Relaxed crystal structures

Mo8ReS15 (Cm), relaxed in r2SCAN+rVV10:
{"group": "Cm", "cell": {"a": 10.977, "b": 6.338, "c": 12.153, "beta": 90.66}, "sites": [["Mo", "2a", 0, 0, 0], ["Mo", "2a", 0.1718, 0, 0.5086], ["Mo", "2a", 0.4993, 0, 0.0007], ["Mo", "2a", 0.6728, 0, 0.5059], ["Mo", "4b", 0.2493, 0.2514, 0.9993], ["Mo", "4b", 0.4227, 0.2504, 0.5092], ["Re", "2a", 0.659, 0, 0.8373], ["S", "2a", 0.0037, 0, 0.3804], ["S", "2a", 0.0071, 0, 0.6366], ["S", "2a", 0.1638, 0, 0.8718], ["S", "2a", 0.1679, 0, 0.128], ["S", "2a", 0.5034, 0, 0.3801], ["S", "2a", 0.5109, 0, 0.6375], ["S", "2a", 0.6678, 0, 0.1256], ["S", "4b", 0.2548, 0.2486, 0.3796], ["S", "4b", 0.256, 0.2527, 0.6363], ["S", "4b", 0.4162, 0.252, 0.872], ["S", "4b", 0.4176, 0.2516, 0.1285]]}

Mo8TcS15 (P3m1), relaxed in r2SCAN+rVV10:
{"group": "P3m1", "cell": {"a": 6.328, "c": 12.229}, "sites": [["Mo", "1a", 0, 0, 0], ["Mo", "1b", "1/3", "2/3", 0.4962], ["Mo", "3d", 0.4996, 0.5004, 0.0026], ["Mo", "3d", 0.8337, 0.1663, 0.4965], ["Tc", "1a", 0, 0, 0.3306], ["S", "1a", 0, 0, 0.6212], ["S", "1b", "1/3", "2/3", 0.1298], ["S", "1b", "1/3", "2/3", 0.8746], ["S", "3d", 0.4985, 0.5015, 0.3688], ["S", "3d", 0.4998, 0.5002, 0.6239], ["S", "3d", 0.8326, 0.1674, 0.8742], ["S", "3d", 0.8352, 0.1648, 0.1295]]}

Nb3Mo18Tc4S47 (P3), relaxed in r2SCAN+rVV10:
{"group": "P3", "cell": {"a": 11.01, "c": 12.332}, "sites": [["Mo", "1a", 0, 0, -0.0014], ["Mo", "1b", "1/3", "2/3", 0], ["Mo", "1c", "2/3", "1/3", 0.0003], ["Tc", "3d", 0.5015, 0.002, 0.0003], ["Nb", "3d", 0.1672, 0.3339, 0.0003], ["Mo", "3d", 0.3352, 0.169, 0.0006], ["S", "3d", 0.1659, 0.0039, 0.128], ["S", "3d", 0.6644, 0.0024, 0.1273], ["S", "3d", 0.1648, 0.5039, 0.1264], ["S", "3d", 0.6654, 0.4997, 0.1252], ["S", "3d", 0.1686, 0.0042, 0.8727], ["S", "3d", 0.6647, 0.0027, 0.8734], ["S", "3d", 0.1645, 0.5037, 0.8738], ["S", "3d", 0.6656, 0.4999, 0.8754], ["Mo", "3d", 0.1648, 0, 0.4984], ["Mo", "3d", 0.6664, 0, 0.4969], ["Mo", "3d", 0.1666, 0.4989, 0.4961], ["Mo", "3d", 0.6676, 0.501, 0.4962], ["Tc", "1a", 0, 0, 0.3308], ["S", "1b", "1/3", "2/3", 0.3704], ["S", "1c", "2/3", "1/3", 0.3703], ["S", "3d", 0.4994, 0, 0.3709], ["S", "3d", 0.1652, 0.3279, 0.3709], ["S", "3d", 0.3282, 0.1652, 0.3711], ["S", "1a", 0, 0, 0.623], ["S", "1b", "1/3", "2/3", 0.6215], ["S", "1c", "2/3", "1/3", 0.6218], ["S", "3d", 0.4986, 0, 0.6219], ["S", "3d", 0.1675, 0.3335, 0.6234], ["S", "3d", 0.3336, 0.1675, 0.6233]]}

Ta3Mo18Tc4S47 (P3), relaxed in r2SCAN+rVV10:
{"group": "P3", "cell": {"a": 11.008, "c": 12.338}, "sites": [["Mo", "1a", 0, 0, -0.0014], ["Mo", "1b", "1/3", "2/3", -0.0001], ["Mo", "1c", "2/3", "1/3", 0.0002], ["Tc", "3d", 0.5012, 0.0022, 0.0002], ["Ta", "3d", 0.1675, 0.3338, 0.0001], ["Mo", "3d", 0.3354, 0.1688, 0.0005], ["S", "3d", 0.1659, 0.003, 0.1276], ["S", "3d", 0.6642, 0.0019, 0.1269], ["S", "3d", 0.1649, 0.503, 0.126], ["S", "3d", 0.6655, 0.4997, 0.1252], ["S", "3d", 0.1684, 0.0033, 0.8729], ["S", "3d", 0.6645, 0.0022, 0.8734], ["S", "3d", 0.1647, 0.5028, 0.8739], ["S", "3d", 0.6657, 0.4999, 0.8752], ["Mo", "3d", 0.1648, 0, 0.4985], ["Mo", "3d", 0.6664, 0, 0.497], ["Mo", "3d", 0.1666, 0.4989, 0.4961], ["Mo", "3d", 0.6676, 0.501, 0.4962], ["Tc", "1a", 0, 0, 0.3313], ["S", "1b", "1/3", "2/3", 0.3704], ["S", "1c", "2/3", "1/3", 0.3704], ["S", "3d", 0.4994, 0, 0.371], ["S", "3d", 0.1651, 0.3278, 0.371], ["S", "3d", 0.3281, 0.1651, 0.3711], ["S", "1a", 0, 0, 0.6232], ["S", "1b", "1/3", "2/3", 0.6215], ["S", "1c", "2/3", "1/3", 0.6217], ["S", "3d", 0.4986, 0, 0.6218], ["S", "3d", 0.1676, 0.3336, 0.6234], ["S", "3d", 0.3336, 0.1675, 0.6234]]}

W3Mo22S47 (P31m), relaxed in r2SCAN+rVV10:
{"group": "P31m", "cell": {"a": 10.986, "c": 12.321}, "sites": [["Mo", "1a", 0, 0, -0.001], ["W", "2b", "1/3", "2/3", 0.0004], ["Mo", "3c", 0.5005, 0, 0.0005], ["Mo", "6d", 0.1671, 0.333, 0.0011], ["S", "3c", 0.1646, 0, 0.1277], ["S", "3c", 0.6663, 0, 0.1271], ["S", "6d", 0.1671, 0.5006, 0.1268], ["S", "3c", 0.1673, 0, 0.8742], ["S", "3c", 0.667, 0, 0.8742], ["S", "6d", 0.167, 0.5, 0.8742], ["Mo", "3c", 0.1636, 0, 0.4985], ["Mo", "3c", 0.6645, 0, 0.4963], ["Mo", "6d", 0.1666, 0.4984, 0.4955], ["W", "1a", 0, 0, 0.3387], ["S", "2b", "1/3", "2/3", 0.3695], ["S", "3c", 0.498, 0, 0.3697], ["S", "6d", 0.166, 0.3271, 0.37], ["S", "1a", 0, 0, 0.6257], ["S", "2b", "1/3", "2/3", 0.6208], ["S", "3c", 0.4972, 0, 0.6221], ["S", "6d", 0.169, 0.3343, 0.623]]}

RuMo8S15 (Cm), relaxed in r2SCAN+rVV10:
{"group": "Cm", "cell": {"a": 10.95, "b": 6.321, "c": 12.229, "beta": 91.13}, "sites": [["Ru", "2a", -0.023, 0, 0.3315], ["Mo", "2a", 0.3273, 0, 0.4957], ["Mo", "2a", 0.8252, 0, 0.4976], ["Mo", "2a", 0.0037, 0, 0.0005], ["Mo", "2a", 0.5026, 0, 0.0026], ["Mo", "4b", 0.7534, 0.7499, 0.0032], ["Mo", "4b", 0.075, 0.2458, 0.4943], ["S", "2a", -0.0049, 0, 0.621], ["S", "2a", 0.3389, 0, 0.1301], ["S", "2a", 0.3333, 0, 0.875], ["S", "2a", 0.4895, 0, 0.368], ["S", "4b", 0.7423, 0.7478, 0.3685], ["S", "2a", 0.4974, 0, 0.6219], ["S", "4b", 0.7439, 0.7489, 0.6234], ["S", "2a", 0.8334, 0, 0.8749], ["S", "4b", 0.0844, 0.2512, 0.8743], ["S", "2a", 0.8425, 0, 0.131], ["S", "4b", 0.0881, 0.2483, 0.1297]]}

Nb3Mo18Tc4S47 (P31m), relaxed in r2SCAN+rVV10:
{"group": "P31m", "cell": {"a": 11.006, "c": 12.352}, "sites": [["Mo", "1a", 0, 0, -0.001], ["Mo", "2b", "1/3", "2/3", 0.0014], ["Mo", "3c", 0.4996, 0, 0.0015], ["Mo", "6d", 0.167, 0.3333, 0.0016], ["S", "3c", 0.1643, 0, 0.1271], ["S", "3c", 0.6661, 0, 0.1273], ["S", "6d", 0.1669, 0.5, 0.1272], ["S", "3c", 0.1674, 0, 0.875], ["S", "3c", 0.6663, 0, 0.8755], ["S", "6d", 0.1669, 0.4999, 0.8756], ["Tc", "3c", 0.1675, 0, 0.5], ["Nb", "3c", 0.6679, 0, 0.4986], ["Mo", "6d", 0.1666, 0.4987, 0.4974], ["Tc", "1a", 0, 0, 0.3379], ["S", "2b", "1/3", "2/3", 0.3724], ["S", "3c", 0.4979, 0, 0.3706], ["S", "6d", 0.1608, 0.3262, 0.3714], ["S", "1a", 0, 0, 0.6157], ["S", "2b", "1/3", "2/3", 0.6223], ["S", "3c", 0.4971, 0, 0.6252], ["S", "6d", 0.1627, 0.3319, 0.626]]}

Nb3Mo18Tc4S47 (Cm), relaxed in r2SCAN+rVV10:
{"group": "Cm", "cell": {"a": 11.009, "b": 19.07, "c": 12.522, "beta": 90.05}, "sites": [["Tc", "2a", 0.3319, 0, 0.2535], ["Mo", "2a", -0.0007, 0, -0.0014], ["Mo", "4b", 0.0008, 0.3328, -0.0008], ["Mo", "2a", 0.5021, 0, -0.0076], ["Mo", "4b", 0.7505, 0.25, -0.0014], ["Mo", "4b", 0.0004, 0.1665, -0.0016], ["Mo", "4b", 0.7503, 0.0834, -0.0018], ["Mo", "4b", 0.2496, 0.0843, -0.007], ["S", "2a", 0.1714, 0, 0.1189], ["S", "4b", 0.9166, 0.0833, 0.1227], ["S", "2a", 0.6655, 0, 0.1212], ["S", "4b", 0.668, 0.3342, 0.1215], ["S", "4b", 0.9174, 0.2496, 0.1231], ["S", "4b", 0.6675, 0.1668, 0.123], ["S", "4b", 0.4149, 0.0805, 0.1191], ["S", "2a", 0.1645, 0, 0.8712], ["S", "4b", 0.9167, 0.0832, 0.874], ["S", "2a", 0.6699, 0, 0.8717], ["S", "4b", 0.6657, 0.3319, 0.8721], ["S", "4b", 0.9172, 0.25, 0.8744], ["S", "4b", 0.6667, 0.1669, 0.8744], ["S", "4b", 0.4182, 0.0847, 0.8712], ["Tc", "2a", 0.1664, 0, 0.5102], ["Tc", "4b", 0.9165, 0.0842, 0.5059], ["Nb", "2a", 0.6705, 0, 0.5008], ["Nb", "4b", 0.6651, 0.3335, 0.5005], ["Mo", "4b", 0.917, 0.2494, 0.4997], ["Mo", "4b", 0.6671, 0.1659, 0.4997], ["Mo", "4b", 0.4157, 0.0841, 0.5033], ["S", "4b", -0.0008, 0.3337, 0.3766], ["S", "2a", 0.4955, 0, 0.3767], ["S", "4b", 0.7505, 0.2486, 0.3744], ["S", "4b", -0.0036, 0.1627, 0.3762], ["S", "4b", 0.759, 0.0827, 0.3764], ["S", "4b", 0.2439, 0.0778, 0.3787], ["S", "2a", -0.0026, 0, 0.6195], ["S", "4b", 0.0008, 0.3325, 0.6241], ["S", "2a", 0.4994, 0, 0.6269], ["S", "4b", 0.7509, 0.2485, 0.6253], ["S", "4b", 0.997, 0.1667, 0.6275], ["S", "4b", 0.7525, 0.0847, 0.6276], ["S", "4b", 0.2503, 0.0826, 0.6297]]}
